Relaxed structures: R-3 CaSnF6(01-12) on P63/mmc InGaO3(0001)

2 cells of CaSnF6(01-12) on 6 of InGaO3(0001), with [01-1-1] along [01-10]; the film is strained by −2.3% and −3.8% in the plane and +0.5% along its normal. The learned potential PET-MAD placed the film on the substrate, for up to three pairs of terminations. DFT then relaxed up to 6 Å on each side of the interface, with the rest of the substrate held and the rest of the film rigid, and the same atoms of each slab alone.

The interface (10 Ca, 60 F, 18 Ga, 18 In, 54 O and 10 Sn atoms), relaxed in r2SCAN+rVV10:
170
Lattice="-4.9823 -2.8765 0 4.9823 -8.6296 0 0 0 51.84" pbc="T T F"
O 1.264 -8.862 6.548
O -0.396 -5.986 6.548
O -2.057 -3.109 6.548
Ga 0.373 -7.459 7.249
Ga -1.288 -4.582 7.249
Ga -2.949 -1.706 7.249
O 0.043 -7.645 9.03
O -1.617 -4.769 9.03
O -3.278 -1.892 9.03
O 3.28 -7.694 9.113
O 1.619 -4.818 9.113
O -0.042 -1.941 9.113
In 3.279 -5.777 10.068
In 1.618 -2.9 10.068
In -0.042 -0.024 10.068
In 1.691 -8.611 10.225
In 0.03 -5.734 10.225
In -1.631 -2.858 10.225
O 0.01 -9.581 11.155
O 3.31 -9.593 11.232
O -1.651 -6.705 11.155
O 1.65 -6.716 11.232
O -3.312 -3.828 11.155
O -0.011 -3.84 11.232
Ga 0 -9.588 13.149
O 1.661 -8.629 13.149
Ga -1.661 -6.712 13.149
Ga 1.661 -6.712 13.149
O 0 -5.753 13.149
O 3.321 -5.753 13.149
Ga -3.322 -3.835 13.149
Ga 0 -3.835 13.149
O -1.661 -2.876 13.149
O 1.661 -2.876 13.149
Ga -1.661 -0.959 13.149
O 0 0 13.149
O 0 -9.588 15.104
O -1.661 -6.712 15.104
O 1.661 -6.712 15.104
O -3.322 -3.835 15.104
O 0 -3.835 15.104
O -1.661 -0.959 15.104
In 1.661 -8.629 16.156
In 0 -5.753 16.156
In 3.321 -5.753 16.156
In -1.661 -2.876 16.156
In 1.661 -2.876 16.156
In 0 0 16.156
O 0 -7.671 17.207
O 3.322 -7.671 17.207
O -1.661 -4.794 17.207
O 1.661 -4.794 17.207
O -3.321 -1.918 17.207
O 0 -1.918 17.207
O 1.661 -8.629 19.163
Ga 0 -7.671 19.163
Ga 3.322 -7.671 19.163
O 0 -5.753 19.163
O 3.321 -5.753 19.163
Ga -1.661 -4.794 19.163
Ga 1.661 -4.794 19.163
O -1.661 -2.876 19.163
O 1.661 -2.876 19.163
Ga -3.321 -1.918 19.163
Ga 0 -1.918 19.163
O 0 0 19.163
O 3.335 -7.648 21.084
O 1.672 -4.796 21.086
O -3.32 -1.921 21.147
O 0.011 -1.917 21.062
O -0.019 -7.66 21.165
O -1.658 -4.808 21.161
In 4.961 -8.64 22.046
In 3.299 -5.754 22.117
In 1.636 -2.902 22.057
In 1.723 -8.593 22.248
In -1.626 -2.862 22.23
In 0.04 -5.726 22.288
O 1.708 -6.679 23.209
O 0.039 -3.775 23.205
O -1.578 -0.959 23.18
O 0.016 -9.578 23.254
O -3.394 -3.898 23.267
O -1.731 -6.72 23.353
Ga -4.15 -4.264 24.877
Ga -0.233 -9.795 25.031
Ga -2.149 -6.946 25.113
O 4.958 -8.618 25.589
O -1.444 -8.575 25.712
O 1.504 -2.878 25.719
F 1.456 -9.379 26.125
F -0.847 -5.795 26.125
F -1.012 -1.745 27.204
F 1.477 -5.232 27.371
F -2.962 -3.465 27.359
F 0.084 -7.748 27.774
Sn 2.137 -10.188 27.856
Ca 3.369 -6.347 27.957
Sn -0.261 -5.863 28.032
Ca 0.953 -2.447 27.973
F 2.542 -8.339 28.391
F 0.286 -10.312 28.472
F -2.083 -6.293 28.601
F -0.541 -4.016 28.568
F -2.244 -2.009 29.696
F 0.616 -6.186 29.764
F -1.546 -8.611 30.114
F -4.059 -4.423 30.074
F 4.119 -8.167 31.245
F -1.523 -4.606 31.228
F 0.97 -8.887 31.251
F 1.63 -3.858 31.256
Sn -0.872 -9.185 31.867
Ca 0.373 -5.589 31.867
Sn -3.363 -4.87 31.867
Ca -2.118 -1.275 31.867
F -0.853 -7.322 32.501
F 2.266 -6.56 32.495
F -3.344 -3.007 32.501
F -0.225 -2.245 32.495
F -0.219 -9.712 33.655
F -2.711 -5.397 33.655
F 2.778 -9.053 33.959
F 0.287 -4.738 33.959
F 0.917 -7.126 35.112
F 2.783 -5.014 35.117
F -1.574 -2.811 35.112
F 0.292 -0.699 35.117
Ca -0.306 -8.858 35.748
Sn 0.94 -5.263 35.748
Ca -2.797 -4.543 35.748
Sn -1.551 -0.948 35.748
F 1.587 -9.829 36.376
F 3.45 -7.714 36.381
F -0.905 -5.514 36.376
F 0.959 -3.399 36.381
F 1.592 -5.789 37.536
F -0.899 -1.474 37.536
F -0.392 -8.007 37.84
F -2.883 -3.692 37.84
F 0.237 -10.394 38.992
F 2.103 -8.283 38.997
F -2.254 -6.08 38.992
F -0.388 -3.968 38.997
Sn 0.26 -8.531 39.628
Ca 1.506 -4.936 39.628
Sn -2.231 -4.217 39.628
Ca -0.986 -0.621 39.628
F 0.262 -6.673 40.253
F 3.4 -5.937 40.252
F -2.229 -2.359 40.253
F 0.909 -1.623 40.252
F 0.954 -9.101 41.385
F -1.537 -4.787 41.385
F 3.95 -8.559 41.795
F 1.459 -4.244 41.795
F -0.992 -7.347 42.878
F 2.058 -6.629 42.917
F -3.484 -3.032 42.878
F -0.433 -2.314 42.917
Ca 0.876 -8.39 43.469
Ca -1.615 -4.075 43.469
Sn 2.15 -4.766 43.582
Sn -0.341 -0.451 43.582
F -0.357 -10.064 44.135
F -2.848 -5.749 44.135
F 2.764 -9.312 44.21
F 0.273 -4.997 44.21
F 2.895 -5.319 45.261
F 0.404 -1.005 45.261

The strained slab of R-3 CaSnF6(01-12) alone (10 Ca, 60 F and 10 Sn atoms), relaxed in r2SCAN+rVV10:
80
Lattice="-4.9823 -2.8765 0 4.9823 -8.6296 0 0 0 32" pbc="T T F"
F -1.727 -5.196 6.664
F 2.21 -8.321 6.9
F 1.364 -5.609 7.046
F -2.928 -2.812 7.201
F -0.615 -7.546 7.479
F -0.738 -1.144 7.673
Sn -0.361 -5.668 8.002
Ca -3.682 -4.801 8.029
Ca 3.184 -6.469 8.138
Sn 2.335 -9.784 8.212
F -0.032 -3.746 8.322
F 0.385 -9.883 8.491
F -1.981 -5.805 9.123
F 2.652 -8.239 9.402
F 0.706 -6.092 9.623
F -2.248 -2.193 9.839
F -1.474 -8.539 10.2
F -4.053 -4.328 10.191
F 1.036 -8.824 11.367
F 4.27 -8.132 11.429
F -1.44 -4.502 11.385
F 1.69 -3.81 11.37
Sn -0.806 -9.131 11.953
Ca 0.439 -5.536 11.953
Sn -3.297 -4.817 11.953
Ca -2.052 -1.221 11.953
F -0.787 -7.268 12.587
F 2.332 -6.506 12.581
F -3.278 -2.953 12.587
F -0.159 -2.191 12.581
F -0.153 -9.658 13.741
F -2.644 -5.343 13.741
F 2.844 -8.999 14.045
F 0.353 -4.684 14.045
F 0.983 -7.072 15.198
F 2.849 -4.96 15.203
F -1.508 -2.757 15.198
F 0.358 -0.645 15.203
Ca -0.24 -8.804 15.834
Sn 1.006 -5.209 15.834
Ca -2.731 -4.49 15.834
Sn -1.485 -0.894 15.834
F 1.652 -9.775 16.462
F 3.516 -7.66 16.467
F -0.839 -5.46 16.462
F 1.024 -3.345 16.467
F 1.658 -5.735 17.622
F -0.833 -1.421 17.622
F -0.326 -7.953 17.926
F -2.817 -3.638 17.926
F 0.303 -10.341 19.079
F 2.169 -8.229 19.083
F -2.188 -6.026 19.079
F -0.322 -3.914 19.083
Sn 0.326 -8.478 19.715
Ca 1.572 -4.882 19.714
Sn -2.165 -4.163 19.715
Ca -0.92 -0.567 19.714
F -1.516 -8.76 20.338
F 0.328 -6.62 20.34
F -4.007 -4.445 20.338
F -2.163 -2.305 20.34
F 1.02 -9.048 21.471
F -1.471 -4.733 21.471
F 4.016 -8.505 21.881
F 1.525 -4.191 21.881
F -0.926 -7.293 22.964
F 2.124 -6.575 23.003
F -3.418 -2.978 22.964
F -0.367 -2.261 23.003
Ca 0.942 -8.336 23.555
Ca -1.549 -4.021 23.555
Sn 2.216 -4.712 23.668
Sn -0.275 -0.397 23.668
F -0.291 -10.01 24.221
F -2.782 -5.696 24.221
F 2.83 -9.258 24.296
F 0.339 -4.944 24.296
F 2.961 -5.266 25.347
F 0.47 -0.951 25.347
